Relaxed structures from a DFT study of the reaction O-AlEt2* + NH3 → O-AlEt(NH2)* + C2H6 (co-reactant's ligand exchange; following O-H* + AlEt3 → O-AlEt2* + C2H6; the grafted Al is bonded to one O and one OH of the surface) on α-cristobalite SiO2(101) with 4.9 single silanols per nm²

They can include metastable forms and reference structures, such as a clean host or a free molecule. Learned potentials proposed many of the starting structures, and made any amorphous part.

A slab (AlC2H22NO64Si32), relaxed in r2SCAN+rVV10 with the first 40 atoms held:
122
Lattice="12.8567 0 0 -2.0524 12.6918 0 0 0 25" pbc="T T F"
H 7.08 2.814 6
H 3.353 5.987 6
H -0.375 9.16 6
H 8.755 12.333 6
H 1.73 0.184 6.474
H 10.859 3.357 6.474
H 7.132 6.53 6.474
H 3.405 9.703 6.474
O 5.86 1.102 7.332
O 2.133 4.275 7.332
O 11.262 7.448 7.332
O 7.535 10.621 7.332
Si 6.589 2.542 7.355
Si 2.862 5.715 7.355
Si -0.866 8.888 7.355
Si 8.264 12.061 7.355
Si 2.254 0.294 7.843
O 9.266 0.518 7.774
Si 11.383 3.467 7.843
O 5.539 3.691 7.774
Si 7.656 6.64 7.843
O 1.812 6.864 7.774
Si 3.929 9.813 7.843
O 10.942 10.037 7.774
O 0 2.816 7.898
O 9.129 5.989 7.898
O 5.402 9.162 7.898
O 1.675 12.335 7.898
Si 5.232 0.017 8.345
O 2.383 1.84 8.29
Si 1.505 3.19 8.345
O 11.512 5.013 8.29
Si 10.634 6.363 8.345
O 7.785 8.186 8.29
Si 6.907 9.536 8.345
O 4.058 11.358 8.29
O 7.806 2.577 8.414
O 4.078 5.75 8.414
O 0.351 8.923 8.414
O 9.48 12.096 8.414
Si 9.107 1.718 8.855
O 10.406 2.676 8.866
Si 5.378 4.893 8.857
O 6.68 5.849 8.862
Si 1.651 8.064 8.851
O 2.953 9.021 8.862
Si 10.782 11.236 8.854
O -0.778 12.197 8.862
O 5.227 0.68 9.818
O 1.506 3.838 9.819
O 10.637 7.001 9.827
O 6.941 10.193 9.816
O 1.467 7.469 10.34
O 10.604 10.644 10.345
O 8.93 1.136 10.359
O 5.195 4.346 10.367
Si 4.509 0.478 11.249
O 5.457 8.527 11.201
Si 6.25 9.935 11.239
O 1.667 11.762 11.226
O 0.01 2.233 11.266
Si 0.822 3.637 11.262
O 9.165 5.374 11.274
Si 9.959 6.787 11.271
O 3.549 1.717 11.6
O -0.179 4.87 11.569
O 8.95 8.01 11.591
O 5.211 11.141 11.552
Si 9.387 1.365 11.899
Si 5.635 4.567 11.913
Si 1.919 7.745 11.872
Si 11.072 10.892 11.88
O 10.851 0.778 12.21
O 7.103 3.957 12.191
O 3.389 7.139 12.163
O 2.049 9.318 12.165
O -0.326 10.285 12.178
O -1.683 12.47 12.19
O 9.459 2.93 12.262
O 5.762 6.138 12.287
O 5.714 0.475 12.356
Si 12.414 1.154 12.398
O 1.975 3.673 12.389
Si 8.655 4.323 12.407
O 11.112 6.821 12.405
Si 4.935 7.517 12.368
O 7.386 9.983 12.388
Si 1.228 10.7 12.393
Si 4.974 12.296 12.639
Si -0.403 5.975 12.735
Si 8.725 9.136 12.737
O 8.311 0.552 12.828
Si 3.288 2.807 12.792
O 0.856 6.984 12.828
O 9.989 10.136 12.824
O 4.574 3.803 12.857
O 5.189 8.279 13.797
O 1.597 11.329 13.8
O -0.151 1.776 13.869
O 8.915 4.97 13.878
O 4.547 11.496 14.066
H 0.778 1.764 14.154
O 2.931 2.113 14.19
H 9.832 4.946 14.185
O -0.745 5.247 14.152
H 6.085 8.193 14.153
O 8.36 8.43 14.159
H 4.908 10.597 14.168
H -0.241 4.464 14.393
H 8.83 7.627 14.403
H 3.648 1.561 14.691
Al 2.803 11.666 15
H 5.635 1.331 15.104
H 2.887 8.513 15.116
N 4.852 0.772 15.424
H 1.294 9.027 15.642
C 2.336 8.935 15.959
H 4.761 0.979 16.413
C 2.912 10.296 16.387
H 3.947 10.169 16.731
H 2.369 8.196 16.764
H 2.375 10.651 17.277

A slab (AlC2H22NO64Si32), relaxed in r2SCAN+rVV10 with the first 40 atoms held:
122
Lattice="12.8567 0 0 -2.0524 12.6918 0 0 0 25" pbc="T T F"
H 7.08 2.814 6
H 3.353 5.987 6
H -0.375 9.16 6
H 8.755 12.333 6
H 1.73 0.184 6.474
H 10.859 3.357 6.474
H 7.132 6.53 6.474
H 3.405 9.703 6.474
O 5.86 1.102 7.332
O 2.133 4.275 7.332
O 11.262 7.448 7.332
O 7.535 10.621 7.332
Si 6.589 2.542 7.355
Si 2.862 5.715 7.355
Si -0.866 8.888 7.355
Si 8.264 12.061 7.355
Si 2.254 0.294 7.843
O 9.266 0.518 7.774
Si 11.383 3.467 7.843
O 5.539 3.691 7.774
Si 7.656 6.64 7.843
O 1.812 6.864 7.774
Si 3.929 9.813 7.843
O 10.942 10.037 7.774
O 0 2.816 7.898
O 9.129 5.989 7.898
O 5.402 9.162 7.898
O 1.675 12.335 7.898
Si 5.232 0.017 8.345
O 2.383 1.84 8.29
Si 1.505 3.19 8.345
O 11.512 5.013 8.29
Si 10.634 6.363 8.345
O 7.785 8.186 8.29
Si 6.907 9.536 8.345
O 4.058 11.358 8.29
O 7.806 2.577 8.414
O 4.078 5.75 8.414
O 0.351 8.923 8.414
O 9.48 12.096 8.414
Si 9.101 1.72 8.847
Si 5.38 4.894 8.847
Si 1.651 8.065 8.85
O 10.41 2.668 8.866
O 6.682 5.849 8.862
O 2.953 9.02 8.865
Si 10.774 11.238 8.852
O -0.775 12.188 8.867
O 5.226 0.628 9.844
O 1.555 3.794 9.843
O 10.693 6.991 9.83
O 6.955 10.184 9.818
O 8.86 1.162 10.341
O 5.2 4.322 10.342
O 1.465 7.471 10.342
O 10.53 10.675 10.346
O 9.308 5.234 11.198
O 5.543 8.473 11.201
Si 4.643 0.38 11.334
O 0.181 2.074 11.281
Si 0.952 3.501 11.306
Si 10.054 6.668 11.269
Si 6.317 9.893 11.266
O 1.797 11.66 11.338
O 9.005 7.833 11.643
O 5.292 11.073 11.643
O 3.645 1.579 11.749
O -0.109 4.677 11.657
Si 9.429 1.297 11.847
O 10.901 0.642 11.91
Si 5.731 4.522 11.858
Si 1.994 7.663 11.859
O -0.303 10.15 11.944
Si 11.077 10.785 11.864
O 7.2 3.873 12.041
O 3.471 7.045 12.053
O 5.882 6.086 12.246
Si 12.408 1.02 12.338
O 9.586 2.847 12.305
Si 8.739 4.223 12.336
Si 5.008 7.44 12.333
O 2.085 9.214 12.273
O 5.854 0.378 12.404
O 2.093 3.532 12.443
O 11.215 6.656 12.399
O 7.497 9.875 12.372
Si 1.202 10.569 12.378
O -1.671 12.326 12.361
O 8.435 0.514 12.841
O 4.694 3.787 12.832
Si -0.289 5.848 12.755
O 0.974 6.848 12.826
Si 8.787 8.986 12.76
O 10.082 9.953 12.836
Si 5.111 12.207 12.791
Si 3.458 2.745 12.871
O 12.502 1.626 13.848
O 8.899 4.955 13.791
O 5.15 8.143 13.799
O 1.25 11.126 13.868
H 12.345 2.566 13.982
H 9.743 4.829 14.238
O -0.526 5.143 14.216
H 6.042 8.178 14.169
O 8.44 8.28 14.188
O 4.954 11.52 14.247
H 8.667 7.346 14.262
H 4.737 10.582 14.265
O 3.404 2.223 14.38
H 2.755 1.584 14.766
H 0.132 5.319 14.892
H 1.049 0.413 14.962
Al 0.969 11.653 15.449
N 1.827 0.28 15.596
H 3.051 9.374 15.84
H 1.555 0.636 16.502
H 3.939 10.76 16.459
C 3.138 10.056 16.69
C 1.821 10.795 16.967
H 1.075 10.085 17.352
H 3.461 9.463 17.549
H 1.954 11.519 17.779
